Relaxed surfaces of LaTi6O12 (C2/m)

Miller indices refer to the conventional cell with roughly a = 13.9 Å, b = 9.0 Å, c = 9.8 Å, beta = 132.9°. A slab's termination, or an adsorbate's site, needn't be the most stable one. Unless it was free, the lattice is the bulk crystal's, which may come from another functional.

A (001) slab (4 La, 48 O and 24 Ti atoms, net moment 11.8 μB), relaxed in r2SCAN:
76
Lattice="8.1038 0 0 -3.2223 7.4356 0 0 0 30.1055" pbc="T T F"
O -0.671 3.98 8.148
O 5.975 1.341 8.277
O 1.19 6.405 8.258
La 3.532 6.571 8.62
Ti -0.329 5.565 9.041
Ti 6.136 3.045 9.109
Ti 4.272 0.76 9.252
O 2.455 0.024 9.477
O 4.221 2.709 9.489
O 5.739 5.104 9.548
O 7.962 0.049 10.408
O 1.514 2.541 10.402
O 3.154 5.086 10.376
O 5.281 0.108 10.679
O 6.865 2.575 10.712
O 0.357 5.07 10.662
Ti 1.616 0.722 11.064
Ti 3.221 3.213 11.081
Ti 4.971 5.613 11.254
Ti 0.323 3.383 11.695
Ti 1.866 5.813 11.739
Ti 6.799 0.877 11.834
O 3.18 1.454 12.039
O 4.783 3.875 12.089
O -1.602 6.471 12.096
O 2.026 4.012 12.537
O 0.383 1.539 12.596
O 3.62 6.464 12.62
O 5.75 1.518 13.24
O -0.647 3.947 13.286
O 0.995 6.489 13.298
Ti 3.911 0.993 13.716
Ti 5.584 3.443 13.738
Ti -0.909 5.889 13.764
O 2.208 0.358 14.557
O 3.824 2.784 14.554
O 5.425 5.281 14.567
La 2.979 5.892 15.049
La 0.747 2.302 15.056
O 4.74 0.401 15.548
O 6.405 2.914 15.539
O -0.099 5.41 15.552
Ti 4.634 2.306 16.342
Ti -1.858 4.751 16.368
Ti -0.186 7.201 16.389
O 2.73 1.705 16.807
O 4.372 4.247 16.819
O -2.025 6.677 16.866
O 0.106 1.731 17.485
O 3.343 6.656 17.51
O 1.7 4.183 17.568
O 5.327 1.723 18.009
O -1.058 4.32 18.016
O 0.545 6.74 18.067
Ti -3.074 7.318 18.271
Ti 1.86 2.381 18.367
Ti 3.403 4.811 18.411
Ti 6.858 2.582 18.852
Ti 5.331 0.037 19.042
Ti 0.505 4.982 19.025
O 1.667 0.65 19.427
O 3.369 3.124 19.444
O 4.964 5.62 19.393
O 7.09 0.709 19.697
O 0.571 3.108 19.729
O 2.211 5.653 19.703
O 4.493 0.735 20.629
O 6.09 3.091 20.558
O -0.496 5.486 20.617
Ti -0.547 7.435 20.853
Ti 5.694 5.15 20.996
Ti 4.055 2.629 21.064
La 0.193 1.623 21.485
O 2.535 1.79 21.847
O -2.25 6.854 21.828
O 4.397 4.214 21.957

A (001) slab (4 La, 48 O and 24 Ti atoms, net moment 9.8 μB), relaxed in r2SCAN with the first 28 atoms held:
76
Lattice="8.1038 0 0 -3.2223 7.4356 0 0 0 29.6236" pbc="T T F"
O 3.14 1.481 12.109
O 4.771 3.966 12.109
O -1.699 6.436 12.122
O 1.977 4.022 12.463
O 0.406 1.59 12.605
O 3.584 6.431 12.605
O 5.759 1.539 13.236
O -0.657 3.958 13.273
O 0.989 6.465 13.273
Ti 3.94 0.959 13.726
Ti 5.568 3.439 13.726
Ti -0.897 5.909 13.764
O 2.208 0.368 14.571
O 3.846 2.796 14.556
O 5.422 5.264 14.571
La 0.708 2.338 15.053
La 3.018 5.856 15.053
O 4.74 0.391 15.535
O 6.407 2.931 15.535
O -0.12 5.399 15.549
Ti 4.622 2.286 16.341
Ti -1.842 4.755 16.379
Ti -0.214 7.235 16.379
O 2.737 1.73 16.832
O 4.383 4.237 16.832
O -2.034 6.655 16.869
O 0.142 1.764 17.5
O 3.319 6.604 17.5
O -0.57 3.863 8.152
O 1.11 6.422 8.152
O 6.109 1.31 8.29
La 0.465 1.801 8.445
La 3.414 6.293 8.445
Ti -0.494 5.644 8.993
Ti 4.342 0.713 9.185
Ti 5.953 3.168 9.185
O 2.436 0.209 9.404
O 4.075 2.645 9.376
O 5.659 5.117 9.404
O 7.955 0.098 10.163
O 1.484 2.573 10.347
O 3.111 5.051 10.347
O 0.261 5.149 10.615
O 5.248 0.099 10.658
O 6.877 2.581 10.658
Ti 3.252 3.186 11.142
Ti 1.536 0.69 11.198
Ti 4.859 5.752 11.198
Ti 0.272 3.473 11.687
Ti 1.803 5.805 11.687
Ti 6.856 0.819 11.782
O 1.759 4.165 17.55
O 5.385 1.785 18
O -1.081 4.254 18.018
O 0.548 6.736 18.018
Ti -3.058 7.328 18.333
Ti 1.778 2.371 18.392
Ti 3.413 4.861 18.392
Ti 5.295 0.076 19.025
Ti 6.918 2.547 19.025
Ti 0.467 5.014 19.042
O 1.668 0.688 19.422
O 3.292 3.159 19.437
O 4.914 5.632 19.422
O 7.007 0.72 19.607
O 0.52 3.197 19.659
O 2.155 5.687 19.659
O 4.335 0.704 20.446
O 5.959 3.178 20.446
O -0.518 5.66 20.45
Ti 2.408 0.189 21.027
Ti 4.04 2.668 21.042
Ti 5.665 5.151 21.027
O 2.696 1.774 21.911
O 4.325 4.257 21.911
O -2.169 6.744 21.894

A (20-1) slab (4 La, 48 O and 24 Ti atoms, net moment 12 μB), relaxed in r2SCAN with the first 32 atoms held:
76
Lattice="8.5188 0 0 -3.8751 7.5864 0 0 0 29.1273" pbc="T T F"
O 2.386 3.754 12.25
O 6.598 1.176 12.287
O 0.842 1.265 12.285
O -1.732 6.275 12.341
O 3.9 6.261 12.285
O 3.699 1.208 12.352
O -0.357 3.675 12.373
O 5.251 3.743 12.352
O 1.209 6.232 12.373
Ti 5.245 2.004 13.346
Ti -1.803 4.565 13.305
Ti -0.242 7.116 13.305
O 5.068 0.292 14.488
O 6.689 2.94 14.488
O -0.438 5.483 14.454
O 2.351 0.381 14.639
La 0.673 2.335 14.564
O 5.374 5.319 14.639
La 2.871 5.924 14.564
O 3.982 2.777 14.674
Ti 3.786 1.144 15.823
Ti 5.347 3.694 15.823
Ti -1.701 6.256 15.782
O -0.356 1.998 16.842
O 2.335 2.027 16.754
O 5.276 1.985 16.787
O -1.707 4.516 16.775
O 3.901 4.585 16.754
O 2.702 6.994 16.842
O -3.054 7.084 16.84
O -0.155 7.052 16.775
O 1.158 4.506 16.878
O 5.402 3.658 7.797
O 3.493 1.25 7.955
O -1.846 6.417 7.974
La 1.135 1.023 8.378
Ti 4.851 2.213 8.824
Ti -2.112 4.795 8.894
Ti -0.232 7.081 9.099
O 5.266 0.434 9.613
O -0.337 5.226 9.671
O 6.64 2.896 9.786
O 8.004 0.414 10.121
O 0.959 2.793 10.101
O 3.759 2.916 10.091
O 5.296 5.48 10.15
O 2.254 0.338 10.224
O 2.503 5.431 10.205
Ti -0.734 2.203 11.046
Ti 2.427 7.185 11.049
Ti 0.909 4.667 11.094
Ti 3.912 4.517 11.208
Ti 2.411 2.074 11.306
Ti -3.113 7.104 11.386
Ti 6.657 1.155 17.742
Ti 1.133 6.185 17.822
Ti -0.368 3.743 17.919
Ti 2.636 3.592 18.034
Ti 1.117 1.074 18.078
Ti 4.279 6.057 18.081
O 5.165 0.335 18.903
O 1.041 2.828 18.922
O 7.934 0.26 19.006
O 6.767 2.78 18.977
O -0.215 5.343 19.037
O 2.585 5.467 19.027
O 5.422 5.363 19.341
O 2.153 0.239 19.514
O 3.881 3.033 19.457
Ti 3.776 1.178 20.028
Ti 5.656 3.465 20.234
Ti -1.307 6.046 20.303
La 2.409 7.237 20.749
O 5.39 1.843 21.154
O 0.051 7.01 21.173
O -1.858 4.602 21.33

A (10-1) slab (6 La, 72 O and 36 Ti atoms, net moment 13.8 μB), relaxed in r2SCAN with the first 46 atoms held:
114
Lattice="8.8948 0 0 0 10.3948 0 0 0 29.781" pbc="T T F"
O 0 1.684 12.177
O 2.961 1.683 12.161
O 5.934 1.683 12.161
La 2.343 5.529 12.534
La 6.552 5.529 12.534
O 0 9.374 12.89
O 2.961 9.376 12.906
O 5.934 9.376 12.906
O 1.519 3.517 13.812
O 4.447 3.48 13.827
O 7.376 3.517 13.812
Ti 0 2.138 14.025
Ti 2.964 2.122 13.987
Ti 5.931 2.122 13.987
O 1.552 7.346 14.181
O 7.343 7.346 14.181
Ti 1.495 9.382 14.163
Ti 4.447 9.418 14.248
Ti 7.4 9.382 14.163
O 4.447 7.43 14.298
O 4.447 0.918 14.472
O 1.499 0.883 14.557
O 7.395 0.883 14.557
O 2.948 5.309 15.224
O 5.947 5.309 15.224
O 0 5.275 15.309
Ti 0 7.169 15.533
O 0 9.158 15.483
Ti 2.952 7.206 15.618
Ti 5.942 7.206 15.618
O 2.895 9.242 15.6
O 6 9.242 15.6
Ti 1.483 4.07 15.794
Ti 4.447 4.055 15.756
Ti 7.412 4.07 15.794
O 0 2.713 15.954
O 2.929 2.676 15.969
O 5.966 2.676 15.969
O 1.486 7.212 16.875
O 4.447 7.214 16.891
O 7.409 7.212 16.875
La 2.104 0.664 17.247
La 6.791 0.664 17.247
O 1.486 4.51 17.62
O 4.447 4.508 17.604
O 7.409 4.51 17.62
O 7.423 3.747 8.122
O 1.49 3.8 8.059
O 4.472 3.879 8.052
La 7.433 0.099 8.535
O 6.03 8.393 9.025
O 8.815 8.507 8.957
Ti 0.069 3.887 9.14
O 0.003 5.841 9.108
O 3.028 8.286 9.09
Ti 2.994 3.853 9.162
Ti 5.908 3.851 9.152
Ti 7.466 7.062 9.386
Ti 1.467 7.159 9.368
O 6.038 1.85 9.537
O 2.962 1.941 9.487
O 8.785 1.876 9.547
O 2.96 5.796 9.51
O 5.957 5.787 9.465
Ti 4.459 7.081 9.455
O 1.435 10.232 10.625
O 4.459 10.181 10.647
O 4.469 3.711 10.664
O 1.475 3.793 10.688
O 7.402 10.203 10.701
Ti 1.532 1.737 10.806
Ti 4.384 1.742 10.798
O 7.377 3.857 10.835
Ti 0.09 8.87 11.039
Ti 2.862 8.976 11.024
Ti 7.428 1.987 11.053
Ti 5.819 8.97 11.059
O 7.363 7.472 11.221
O 1.479 7.398 11.31
O 4.46 7.443 11.308
O 8.882 9.144 18.473
O 2.969 9.19 18.471
O 5.98 9.115 18.56
Ti 5.914 4.205 18.728
Ti 7.524 7.617 18.722
Ti 4.357 7.718 18.742
Ti 1.585 7.612 18.757
O 5.966 2.335 18.947
Ti 0.063 4.45 18.983
Ti 2.915 4.455 18.975
O 2.973 2.4 19.093
O 8.873 2.482 19.117
O 5.94 6.384 19.08
O 8.883 6.407 19.134
O 3.013 6.356 19.156
O 4.557 4.317 20.234
O 7.304 4.343 20.244
O 1.487 0.397 20.271
O 7.386 0.406 20.316
O 1.485 4.252 20.294
Ti 8.883 9.506 20.326
Ti 2.98 9.428 20.413
Ti 5.876 9.525 20.395
Ti 1.454 2.34 20.619
Ti 4.379 2.306 20.641
Ti 7.434 2.342 20.629
O 4.444 0.352 20.673
O 1.419 8.301 20.691
O 4.527 8.081 20.825
O 7.312 8.195 20.756
La 5.909 6.094 21.246
O 8.87 2.313 21.729
O 2.957 2.392 21.722
O 5.92 2.445 21.659

A (40-1) slab (8 La, 96 O and 48 Ti atoms, net moment 24 μB), relaxed in r2SCAN with the first 64 atoms held:
152
Lattice="8.8948 0 0 -4.4474 15.4376 0 0 0 28.9481" pbc="T T F"
O 0 4.533 12.109
O 2.929 4.534 12.07
O 5.966 4.534 12.07
Ti 0 6.53 12.356
Ti 2.964 6.571 12.357
Ti 5.931 6.571 12.357
Ti 0 1.039 12.588
Ti 2.952 1.132 12.588
Ti 5.942 1.132 12.588
O 0 8.405 12.682
O 2.961 8.42 12.687
O 5.934 8.42 12.687
La -2.104 13.072 12.887
La 2.104 13.072 12.887
O 1.486 2.286 13.087
O 4.447 2.301 13.092
O 7.409 2.286 13.087
Ti -1.495 9.574 13.186
Ti 1.495 9.574 13.186
Ti 4.447 9.667 13.186
Ti 1.483 4.135 13.417
Ti 7.412 4.135 13.417
Ti 4.447 4.176 13.418
O -1.519 6.172 13.705
O 1.519 6.172 13.705
O 4.447 6.173 13.665
O 0 10.693 13.92
O -2.895 10.834 13.89
O 2.895 10.834 13.89
O 2.948 0.01 14.168
O 5.947 0.01 14.168
O 0 0.074 14.233
O 0 4.096 14.715
O 2.948 4.159 14.78
O 5.947 4.159 14.78
O 4.447 8.915 15.028
O -1.552 8.774 15.058
O 1.552 8.774 15.058
O -2.929 13.436 15.244
O 2.929 13.436 15.244
O 0 13.435 15.283
Ti 1.483 0.035 15.531
Ti 7.412 0.035 15.531
Ti 0 15.432 15.53
Ti 0 9.941 15.762
Ti 2.952 10.034 15.762
Ti 5.942 10.034 15.762
O 1.486 1.884 15.861
O 4.447 1.869 15.856
O 7.409 1.884 15.861
La 2.343 6.536 16.061
La 6.552 6.536 16.061
O -1.486 11.187 16.261
O 1.486 11.187 16.261
O 4.447 11.203 16.266
Ti 2.952 3.038 16.36
Ti 5.942 3.038 16.36
Ti 0 3.131 16.36
Ti -1.483 13.037 16.591
Ti 1.483 13.037 16.591
Ti 4.447 13.077 16.592
O 4.447 15.074 16.839
O -1.519 15.074 16.878
O 1.519 15.074 16.878
O -3.024 13.092 7.591
O 3.024 13.092 7.591
O 0 13.151 7.699
O 0 7.787 8.638
Ti -1.572 13.048 8.606
Ti 1.572 13.048 8.606
O 2.844 6.203 8.669
O 6.051 6.203 8.669
Ti 4.447 13.043 8.786
O 4.447 11.039 8.914
O 0 4.364 9.08
O -1.339 11.197 9.145
O 1.339 11.197 9.145
O 4.447 14.955 9.205
Ti 4.447 7.362 9.332
Ti -1.682 7.452 9.297
Ti 1.682 7.452 9.297
O -1.457 14.881 9.257
O 1.457 14.881 9.257
O 2.934 8.78 9.523
O 5.961 8.78 9.523
Ti 4.447 0.53 10.024
La 1.916 4.127 9.96
La 6.979 4.127 9.96
Ti 1.504 0.362 10.131
Ti 7.391 0.362 10.131
Ti -2.961 10.759 10.087
Ti 2.961 10.759 10.087
O -2.964 12.759 10.242
O 2.964 12.759 10.242
O 2.858 1.794 10.348
O 6.037 1.794 10.348
O 0 1.617 10.597
Ti 0 11.307 10.642
O -1.456 6.614 10.945
O 1.456 6.614 10.945
O 4.447 6.656 10.996
O 4.447 10.553 11.428
O -1.61 10.621 11.57
O 1.61 10.621 11.57
O 4.447 0.037 11.774
O 0 12.766 11.821
O -2.909 15.194 11.903
O 2.909 15.194 11.903
O 1.539 4.413 17.046
O 7.356 4.413 17.046
O 4.447 6.842 17.127
O 4.447 4.133 17.174
O 2.837 8.986 17.378
O 6.058 8.986 17.378
O 0 9.054 17.52
O -2.992 12.993 18.003
O 0 12.952 17.952
O 2.992 12.993 18.003
Ti 4.447 8.301 18.307
O 0 2.553 18.351
O 2.858 2.376 18.6
O 6.037 2.376 18.6
O -1.483 6.848 18.706
O 1.483 6.848 18.706
Ti 1.504 3.808 18.817
Ti 7.391 3.808 18.817
Ti 4.447 3.64 18.924
Ti -1.487 8.848 18.861
Ti 1.487 8.848 18.861
La 1.916 0.043 18.988
La 6.979 0.043 18.988
O -1.514 10.828 19.426
O 1.514 10.828 19.426
Ti 0 12.246 19.616
O 0 4.652 19.743
O 2.991 4.727 19.691
O 5.904 4.727 19.691
Ti -2.765 12.155 19.651
Ti 2.765 12.155 19.651
O 3.109 8.411 19.803
O 5.786 8.411 19.803
O 4.447 15.244 19.869
O 0 8.568 20.034
Ti 0 6.564 20.163
Ti 2.875 6.559 20.342
Ti 6.02 6.559 20.342
O 4.447 11.82 20.31
O -1.604 13.404 20.279
O 1.604 13.404 20.279
O 4.447 6.457 21.249
O -1.424 6.515 21.357
O 1.424 6.515 21.357
